Relaxed structures: Si/Si0.71875Ge0.28125 on Si0.71875Ge0.28125(110)

Each layer is strained to the substrate's lattice, and an alloy is one quasirandom cell.

Bulk Si0.71875Ge0.28125, strained in its (110) plane (9 Ge and 23 Si atoms), relaxed in r2SCAN+rVV10:
32
Lattice="7.7683 0 0 0 10.986 0 0 0 7.7533" pbc="T T T"
Si 3.904 0.029 0.983
Si 7.748 0.032 0.976
Si 1.971 4.09 0.973
Si 5.798 4.111 0.997
Ge 0.004 5.467 1.007
Si 3.881 5.467 0.957
Ge 1.945 9.645 0.999
Si 5.822 9.651 0.994
Si 3.887 1.379 2.909
Si 7.765 1.411 2.887
Si 1.957 2.736 2.904
Si 5.811 2.742 2.907
Si 0 6.909 2.912
Ge 3.884 6.862 2.908
Si 1.93 8.244 2.928
Si 5.838 8.266 2.905
Ge 0.003 0.01 4.838
Si 3.882 0.009 4.83
Si 1.967 4.084 4.842
Si 5.802 4.104 4.819
Ge 0 5.461 4.808
Si 1.97 9.624 4.817
Si 5.799 9.629 4.822
Si 3.884 5.46 4.858
Si 3.864 1.348 6.781
Si 0.02 1.379 6.804
Si 1.949 2.733 6.788
Ge 5.82 2.74 6.784
Si 3.889 6.814 6.785
Ge 7.764 6.862 6.78
Ge 1.98 8.242 6.762
Ge 5.788 8.266 6.788

A superlattice of the two layers (18 Ge and 110 Si atoms), relaxed in r2SCAN:
128
Lattice="7.7683 0 0 0 10.986 0 0 0 30.7897" pbc="T T T"
Si 3.879 0.01 0.967
Si 1.949 4.108 0.954
Si 5.82 4.129 0.986
Si 0.004 5.459 0.998
Si 3.881 5.481 0.966
Si 1.95 9.635 0.989
Si 5.819 9.643 0.976
Si 0.005 10.985 0.962
Si 0 1.381 2.874
Si 3.884 1.387 2.878
Si 1.942 2.74 2.874
Si 5.826 2.74 2.884
Si 0.002 6.872 2.88
Si 3.883 6.877 2.869
Si 1.942 8.235 2.88
Si 5.827 8.236 2.869
Si 1.941 4.131 4.78
Si 5.827 4.13 4.787
Si -0.001 5.493 4.79
Si 3.885 5.492 4.78
Si 1.942 9.619 4.786
Si 5.827 9.617 4.783
Si 0 10.981 4.783
Si 3.885 10.979 4.782
Si 0 1.381 6.692
Si 3.884 1.38 6.691
Si 1.943 2.744 6.69
Si 5.826 2.743 6.694
Si 0 6.875 6.696
Si 3.884 6.874 6.692
Si 1.942 8.236 6.694
Si 5.826 8.236 6.695
Si 1.942 4.127 8.603
Si 5.826 4.127 8.604
Si 0 5.489 8.601
Si 3.884 5.489 8.601
Si 1.942 9.622 8.6
Si 5.826 9.622 8.605
Si 0 10.984 8.603
Si 3.884 10.984 8.603
Si 0 1.381 10.514
Si 3.884 1.383 10.514
Si 1.942 2.745 10.516
Si 5.826 2.742 10.513
Si 0.001 6.874 10.506
Si 3.884 6.875 10.51
Si 1.942 8.237 10.507
Si 5.826 8.236 10.514
Si 1.943 4.128 12.43
Si 5.825 4.13 12.419
Si 3.886 5.49 12.419
Si 7.767 5.488 12.411
Si 1.945 9.622 12.414
Si 5.824 9.623 12.424
Si 0 10.982 12.425
Si 3.884 10.984 12.423
Si 3.889 1.381 14.334
Si 7.763 1.386 14.331
Si 1.944 2.738 14.34
Si 5.825 2.746 14.327
Si 3.888 6.87 14.33
Si 7.765 6.889 14.299
Si 1.944 8.224 14.306
Si 5.824 8.245 14.338
Si 5.804 4.106 16.249
Ge 0 5.497 16.246
Si 3.884 5.472 16.229
Ge 1.938 9.629 16.247
Si 3.91 0.015 16.255
Si 7.742 0.029 16.253
Si 1.964 4.106 16.259
Si 5.83 9.626 16.257
Si 3.887 1.372 18.18
Si 7.765 1.409 18.162
Si 1.957 2.737 18.179
Si 5.811 2.742 18.172
Ge 3.886 6.856 18.188
Si 7.767 6.908 18.181
Si 1.93 8.244 18.197
Si 5.838 8.264 18.184
Ge 0.004 0.01 20.114
Si 3.881 0.011 20.107
Si 1.968 4.076 20.121
Si 5.8 4.098 20.089
Ge 0.001 5.454 20.076
Si 3.884 5.455 20.137
Si 1.971 9.623 20.088
Si 5.798 9.631 20.096
Ge 1.981 8.241 22.036
Si 3.864 1.345 22.06
Si 0.021 1.376 22.082
Si 1.95 2.73 22.068
Ge 5.819 2.737 22.059
Si 3.889 6.81 22.062
Ge 7.763 6.857 22.053
Ge 5.787 8.264 22.062
Si 3.905 0.027 24.014
Si 7.747 0.03 24.007
Si 1.971 4.087 24.004
Si 5.797 4.108 24.027
Ge 0.004 5.465 24.04
Si 3.881 5.465 23.989
Ge 1.945 9.642 24.033
Si 5.822 9.648 24.023
Si 3.887 1.375 25.94
Si 7.764 1.41 25.916
Si 1.957 2.732 25.931
Si 5.81 2.741 25.939
Ge 3.885 6.858 25.942
Si 5.838 8.264 25.934
Si 7.767 6.906 25.95
Si 1.93 8.241 25.966
Ge 0.003 0.01 27.867
Si 3.881 0.006 27.862
Si 1.966 4.08 27.867
Si 5.802 4.1 27.854
Ge 0.001 5.461 27.853
Si 3.882 5.457 27.894
Si 1.968 9.619 27.857
Si 5.801 9.625 27.85
Si 3.858 1.345 29.812
Si 0.026 1.371 29.838
Si 1.948 2.737 29.813
Ge 5.821 2.734 29.822
Ge 0 6.845 29.848
Si 3.884 6.815 29.819
Ge 1.979 8.255 29.822
Ge 5.79 8.256 29.813
